Relaxed structures from a DFT study of the Sc vacancy on Al/Sc-terminated L12 Al3Sc(111)

They can include metastable forms and reference structures, such as a clean host or a free molecule. Learned potentials proposed many of the starting structures, and made any amorphous part.

A slab (Al45Sc14), relaxed in r2SCAN with the first 24 atoms held:
59
Lattice="0 -10.0102 0 8.6691 5.0051 0 0 0 24" pbc="T T F"
Al 0 -8.342 6.5
Al 1.445 -5.839 6.5
Al 4.335 -5.839 6.5
Sc 0 -3.337 6.5
Al 2.89 -3.337 6.5
Sc 5.779 -3.337 6.5
Al 1.445 -0.834 6.5
Al 4.335 -0.834 6.5
Al 7.224 -0.834 6.5
Sc 2.89 1.668 6.5
Al 5.779 1.668 6.5
Al 7.224 4.171 6.5
Al 1.445 -7.508 8.859
Al 0 -5.005 8.859
Sc 2.89 -5.005 8.859
Al 5.779 -5.005 8.859
Al 1.445 -2.503 8.859
Al 4.335 -2.503 8.859
Al 7.224 -2.503 8.859
Sc 0 0 8.859
Al 2.89 0 8.859
Sc 5.779 0 8.859
Al 4.335 2.503 8.859
Al 7.224 2.502 8.859
Sc 0 -6.677 11.25
Al 2.885 -6.67 11.22
Al 1.45 -4.169 11.22
Al 4.334 -4.176 11.22
Al 7.231 -4.175 11.233
Al 0 -1.661 11.233
Sc 2.887 -1.667 11.25
Al 5.784 -1.665 11.22
Al 1.438 0.83 11.233
Al 4.335 0.829 11.22
Al 7.219 0.836 11.22
Sc 5.782 3.338 11.25
Al 1.426 -5.859 13.619
Al 4.362 -5.846 13.619
Sc 0 -3.353 13.552
Al 2.882 -3.31 13.619
Sc 5.766 -3.329 13.552
Al 7.243 -0.854 13.619
Al 4.307 -0.841 13.619
Sc 2.903 1.676 13.552
Al 5.787 1.695 13.619
Al 0 -8.379 13.726
Al 1.413 -0.816 13.726
Al 7.256 4.189 13.725
Sc 2.89 -5.005 15.916
Sc 5.779 0 15.916
Al 1.403 -7.454 15.965
Al 5.755 -5.068 15.965
Al 1.512 -2.493 15.965
Al 7.266 -2.449 15.965
Al 2.915 -0.063 15.965
Al 7.157 2.512 15.965
Al 0 -5.01 16.07
Al 4.33 -2.5 16.07
Al 4.34 2.505 16.07

A slab (Al45Sc14), relaxed in r2SCAN with the first 24 atoms held:
59
Lattice="0 -10.0102 0 8.6691 5.0051 0 0 0 24" pbc="T T F"
Al 0 -8.342 6.5
Al 1.445 -5.839 6.5
Al 4.335 -5.839 6.5
Sc 0 -3.337 6.5
Al 2.89 -3.337 6.5
Sc 5.779 -3.337 6.5
Al 1.445 -0.834 6.5
Al 4.335 -0.834 6.5
Al 7.224 -0.834 6.5
Sc 2.89 1.668 6.5
Al 5.779 1.668 6.5
Al 7.224 4.171 6.5
Al 1.445 -7.508 8.859
Al 0 -5.005 8.859
Sc 2.89 -5.005 8.859
Al 5.779 -5.005 8.859
Al 1.445 -2.503 8.859
Al 4.335 -2.503 8.859
Al 7.224 -2.503 8.859
Sc 0 0 8.859
Al 2.89 0 8.859
Sc 5.779 0 8.859
Al 4.335 2.503 8.859
Al 7.224 2.502 8.859
Al 2.883 -6.68 11.236
Sc 5.778 -6.672 11.235
Al 1.46 -4.18 11.225
Al 4.329 -4.179 11.219
Al 7.24 -4.177 11.243
Al 0.001 -1.652 11.227
Sc 2.89 -1.675 11.243
Al 5.779 -1.66 11.22
Al 4.328 0.832 11.24
Al 7.214 0.838 11.211
Sc 8.667 -1.665 11.251
Al 1.444 0.832 11.25
Sc 0.002 -3.356 13.512
Sc 5.737 -3.316 13.546
Sc 2.91 -8.314 13.638
Al 4.341 -5.846 13.615
Al 2.877 -3.318 13.637
Al 4.302 -0.84 13.627
Al 7.225 -0.838 13.607
Al 5.797 1.695 13.611
Al 1.407 -5.866 13.661
Al 7.211 -5.839 13.659
Al 8.65 -3.364 13.685
Al 1.433 -0.817 13.668
Sc 2.886 -5.059 15.948
Sc 5.794 -0.025 15.927
Al 5.789 -5.009 15.997
Al 1.467 -2.543 16.008
Al 7.266 -2.544 16.003
Al 2.881 -0.144 15.992
Al 8.662 0.038 16.036
Al 7.254 2.509 15.974
Al 4.54 2.556 15.988
Al 8.644 4.976 16.022
Al 4.312 -2.527 16.081
